Relaxed structures: P4mm BaTiO3(110) on Imma NiFe2O4(100) [spinel (110)]

2 cells of BaTiO3(110) on 1 of NiFe2O4(100), with [1-10] along [010]; the film is strained by +4.3% and +2.0% in the plane and −0.3% along its normal. The learned potential PET-MAD placed the film on the substrate, for up to three pairs of terminations. DFT then relaxed up to 6 Å on each side of the interface, with the rest of the substrate held and the rest of the film rigid, and the same atoms of each slab alone.

The interface (14 Ba, 32 Fe, 16 Ni, 106 O and 14 Ti atoms), relaxed in r2SCAN+rVV10:
182
Lattice="5.8651 0 0 0 8.24 0 0 0 56" pbc="T T F"
O 1.465 0.147 6.514
O 1.466 3.674 6.612
Fe 1.467 1.888 6.76
Ni 0.124 4.22 8.027
Ni 2.807 4.217 8.028
Fe 1.465 7.283 8.002
O 0.019 2.108 8.109
O 2.912 2.106 8.107
O 2.942 6.171 8.106
O 5.851 6.173 8.106
Fe 4.398 1.181 8.455
O 4.397 4.178 9.334
Fe 4.396 6.181 9.34
O 1.465 3.995 9.506
O 1.466 0.167 9.575
Fe 1.463 2.086 9.615
O 4.398 8.116 9.635
O 0.056 2.063 11.005
O 2.875 2.063 11.003
Fe 4.398 3.228 10.96
Fe 1.466 5.121 10.996
O 3.042 6.158 10.995
O 5.754 6.158 10.996
Ni 0.018 8.196 11.016
Ni 2.915 8.197 11.016
O 1.466 0.069 12.403
O 4.399 8.171 12.403
Fe 1.466 2.06 12.461
O 1.466 4.051 12.518
O 4.399 4.189 12.518
Fe 4.399 6.18 12.461
Fe 4.399 1.01 13.927
O 0.079 2.079 13.927
O 2.854 2.079 13.927
Ni 0 4.12 13.927
Ni 2.933 4.12 13.927
O 3.011 6.16 13.927
O 5.787 6.16 13.927
Fe 1.466 7.23 13.927
O 1.466 4.051 15.335
O 4.399 4.189 15.335
Fe 1.466 2.06 15.393
Fe 4.399 6.18 15.393
O 1.466 0.069 15.45
O 4.399 8.171 15.45
Ni 0 0 16.859
Ni 2.933 0 16.859
O 0.079 2.041 16.859
O 2.854 2.041 16.859
Fe 4.399 3.11 16.859
Fe 1.466 5.13 16.859
O 3.011 6.2 16.859
O 5.787 6.2 16.859
O 1.466 0.069 18.267
Fe 1.466 2.06 18.325
Fe 4.399 6.18 18.325
O 4.399 8.171 18.267
O 1.466 4.051 18.383
O 4.399 4.189 18.383
Fe 4.399 1.01 19.791
O 0.079 2.079 19.791
O 2.854 2.079 19.791
Ni 0 4.12 19.791
Ni 2.933 4.12 19.791
O 3.011 6.16 19.791
O 5.787 6.16 19.791
Fe 1.466 7.23 19.791
O 1.466 4.051 21.199
O 4.399 4.189 21.199
O 1.466 0.069 21.315
Fe 1.466 2.06 21.257
Fe 4.399 6.18 21.257
O 4.399 8.171 21.315
Ni 0 0 22.723
Ni 2.933 0 22.723
O 0.079 2.041 22.723
O 2.854 2.041 22.723
Fe 4.399 3.11 22.723
Fe 1.466 5.13 22.723
O 3.011 6.2 22.723
O 5.787 6.2 22.723
O 1.466 0.069 24.131
O 4.399 8.171 24.131
Fe 1.466 2.06 24.189
O 1.466 4.051 24.247
O 4.399 4.189 24.247
Fe 4.399 6.18 24.189
O 2.845 2.068 25.639
Ni 0.004 4.101 25.64
Ni 2.926 4.106 25.649
O 3.011 6.172 25.641
Fe 4.399 1.022 25.665
O 0.084 2.07 25.658
O 5.819 6.165 25.651
Fe 1.48 7.264 25.668
O 4.405 4.228 27.041
Fe 4.432 6.199 27.032
O 1.447 4.029 27.063
O 1.462 0.05 27.23
O 4.437 8.152 27.2
Fe 1.464 2.047 27.265
O 2.933 2.013 28.467
Fe 4.4 3.063 28.505
O 2.894 6.203 28.452
Ni 2.958 0.041 28.591
O 0.044 1.994 28.605
Fe 1.427 5.039 28.592
Ni 0.042 8.228 28.644
O 5.774 6.171 28.687
Fe 4.138 6.04 29.819
O 4.49 4.15 30.081
O 4.475 8.018 30.11
O 1.755 0.011 30.249
O 1.747 4.254 30.285
Ba 0.269 2.135 31.318
Ti 3.105 0.208 31.497
O 3.253 2.063 31.594
Ti 3.098 4.056 31.585
O 3.361 6.063 31.579
Ba 0.512 6.274 31.702
O 4.885 0.043 32.936
O 4.833 4.065 32.945
O 1.875 4.09 32.965
O 1.928 8.206 32.957
Ti 0.241 0.175 34.322
O 0.417 2.006 34.346
Ti 0.211 4.2 34.338
O 0.385 6.06 34.345
Ba 3.249 2.094 34.385
Ba 3.29 6.237 34.356
O 4.84 4.077 35.722
O 4.863 8.231 35.706
O 1.92 4.096 35.783
O 1.927 8.223 35.776
Ti 3.161 0.121 37.152
O 3.358 1.966 37.15
Ba 0.323 2.114 37.15
Ti 3.161 4.242 37.152
O 3.358 6.086 37.15
Ba 0.323 6.234 37.15
O 1.926 4.096 38.526
O 1.926 8.216 38.526
O 4.857 4.096 38.58
O 4.857 8.216 38.58
Ti 0.228 0.121 39.956
O 0.425 1.966 39.954
Ba 3.255 2.114 39.954
Ti 0.228 4.242 39.956
O 0.425 6.086 39.954
Ba 3.255 6.234 39.954
O 4.858 4.096 41.33
O 4.858 8.216 41.33
O 1.925 4.096 41.384
O 1.925 8.216 41.384
Ti 3.161 0.121 42.76
O 3.358 1.966 42.758
Ba 0.323 2.114 42.758
Ti 3.161 4.242 42.76
O 3.358 6.086 42.758
Ba 0.323 6.234 42.758
O 1.926 4.096 44.134
O 1.926 8.216 44.134
O 4.857 4.096 44.188
O 4.857 8.216 44.188
Ba 3.283 2.112 45.524
Ba 3.283 6.233 45.524
Ti 0.237 0.128 45.594
O 0.391 1.967 45.59
Ti 0.237 4.248 45.594
O 0.391 6.087 45.59
O 1.919 4.105 46.836
O 1.919 8.225 46.836
O 4.947 4.084 47.049
O 4.947 8.204 47.049
Ti 3.028 0.099 48.264
O 3.408 1.979 48.32
Ti 3.028 4.219 48.264
O 3.408 6.099 48.32
Ba 0.374 2.104 48.449
Ba 0.374 6.224 48.449
O 1.796 4.109 49.478
O 1.796 8.229 49.478

The strained slab of P4mm BaTiO3(110) alone (14 Ba, 42 O and 14 Ti atoms), relaxed in r2SCAN+rVV10:
70
Lattice="5.8651 0 0 0 8.24 0 0 0 33.6" pbc="T T F"
O 1.819 4.106 7.291
O 1.831 8.218 7.285
Ba 0.399 2.093 8.307
Ba 0.385 6.216 8.302
Ti 3.051 0.089 8.511
O 3.407 1.978 8.464
Ti 3.048 4.211 8.509
O 3.417 6.095 8.466
O 4.972 4.081 9.684
O 4.969 8.203 9.683
O 1.937 4.102 9.937
O 1.933 8.223 9.933
Ti 0.24 0.125 11.157
O 0.399 1.966 11.159
Ba 3.287 2.105 11.239
Ti 0.24 4.246 11.156
O 0.398 6.087 11.158
Ba 3.284 6.224 11.242
O 4.836 4.09 12.525
O 4.836 8.21 12.526
O 1.91 4.096 12.655
O 1.91 8.216 12.655
Ti 3.16 0.118 14.005
O 3.357 1.962 14.004
Ba 0.322 2.11 14.004
Ti 3.16 4.238 14.005
O 3.357 6.082 14.004
Ba 0.322 6.23 14.004
O 1.925 4.092 15.38
O 4.856 4.092 15.433
O 1.925 8.212 15.38
O 4.856 8.212 15.433
Ti 0.228 0.118 16.809
O 0.424 1.962 16.808
Ba 3.254 2.11 16.808
Ti 0.228 4.238 16.809
O 0.424 6.082 16.808
Ba 3.254 6.23 16.808
O 1.924 4.092 18.237
O 4.858 4.092 18.184
O 1.924 8.212 18.237
O 4.858 8.212 18.184
Ti 3.16 0.118 19.613
O 3.357 1.962 19.612
Ba 0.322 2.11 19.611
Ti 3.16 4.238 19.613
O 3.357 6.082 19.612
Ba 0.322 6.23 19.611
O 1.925 4.092 20.988
O 4.856 4.092 21.041
O 1.925 8.212 20.988
O 4.856 8.212 21.041
Ti 0.236 0.124 22.448
O 0.39 1.964 22.444
Ba 3.282 2.109 22.378
Ti 0.236 4.244 22.448
O 0.39 6.083 22.444
Ba 3.282 6.229 22.378
O 1.918 4.101 23.689
O 1.918 8.221 23.689
O 4.946 4.08 23.902
O 4.946 8.2 23.902
Ti 3.027 0.096 25.117
Ti 3.027 4.216 25.117
O 3.407 1.975 25.173
O 3.407 6.095 25.173
Ba 0.373 2.1 25.302
Ba 0.373 6.22 25.302
O 1.796 4.105 26.332
O 1.796 8.225 26.332
